Relaxed structures: HfPt3Pd4

Films of HfPt3Pd4 were cut with (010) or (100) faces. Each has the bulk's composition, and bare surfaces. Indices refer to the conventional cell of the ordered crystal (Immm). On the tetragonal axes of the simpler crystal in which Pd and Pt aren't told apart, (010) is of the type {100} and (100) is of the type {100}. The in-plane lattice was held at the bulk's, and all atoms relaxed.

The (010) surface of HfPt3Pd4 (Immm), 9.9 Å film, relaxed in r2SCAN:
40
Lattice="15.7138 0 0 0 3.9412 0 0 0 20.9592" pbc="T T F"
Pd 5.957 0 6.44
Pd 9.757 0 6.44
Pt 0 1.971 6.543
Pd 3.86 1.971 6.509
Pd 11.854 1.971 6.509
Pt 1.942 0 6.599
Pt 13.771 0 6.599
Hf 7.857 1.971 6.554
Hf 0 0 8.422
Pt 7.857 0 8.434
Pt 5.926 1.971 8.438
Pt 9.788 1.971 8.438
Pd 4.005 0 8.48
Pd 11.708 0 8.48
Pd 2.003 1.971 8.521
Pd 13.711 1.971 8.521
Pt 1.94 0 10.48
Pd 5.93 0 10.48
Pd 9.784 0 10.48
Pt 13.774 0 10.48
Pt 0 1.971 10.48
Pd 3.921 1.971 10.48
Hf 7.857 1.971 10.48
Pd 11.792 1.971 10.48
Pd 2.003 1.971 12.438
Pd 13.711 1.971 12.438
Hf 0 0 12.537
Pd 4.005 0 12.479
Pt 7.857 0 12.525
Pd 11.708 0 12.479
Pt 5.926 1.971 12.521
Pt 9.788 1.971 12.521
Pt 1.942 0 14.361
Pt 13.771 0 14.361
Pt 0 1.971 14.417
Hf 7.857 1.971 14.406
Pd 5.957 0 14.52
Pd 9.757 0 14.52
Pd 3.86 1.971 14.45
Pd 11.854 1.971 14.45

The (100) surface of HfPt3Pd4 (Immm), 9.8 Å film, relaxed in r2SCAN:
40
Lattice="15.7138 0 0 0 4.0155 0 0 0 20.8293" pbc="T T F"
Pd 1.973 0 6.521
Pt 5.969 0 6.526
Pt 9.745 0 6.526
Pd 13.741 0 6.521
Pd 3.943 2.008 6.529
Hf 7.857 2.008 6.466
Pd 11.771 2.008 6.529
Pt 0 2.008 6.561
Hf 0 0 8.382
Pt 7.857 0 8.429
Pd 5.911 2.008 8.447
Pd 9.803 2.008 8.447
Pd 3.967 0 8.473
Pd 11.747 0 8.473
Pt 1.974 2.008 8.453
Pt 13.74 2.008 8.453
Pd 1.932 0 10.415
Pt 5.932 0 10.415
Pt 9.782 0 10.415
Pd 13.782 0 10.415
Pt 0 2.008 10.415
Pd 3.887 2.008 10.415
Hf 7.857 2.008 10.415
Pd 11.827 2.008 10.415
Hf 0 0 12.447
Pd 3.967 0 12.356
Pt 7.857 0 12.4
Pd 11.747 0 12.356
Pt 1.974 2.008 12.377
Pd 5.911 2.008 12.382
Pd 9.803 2.008 12.382
Pt 13.74 2.008 12.377
Pd 1.973 0 14.309
Pt 5.969 0 14.303
Pt 9.745 0 14.303
Pd 13.741 0 14.309
Pt 0 2.008 14.269
Pd 3.943 2.008 14.3
Pd 11.771 2.008 14.3
Hf 7.857 2.008 14.363
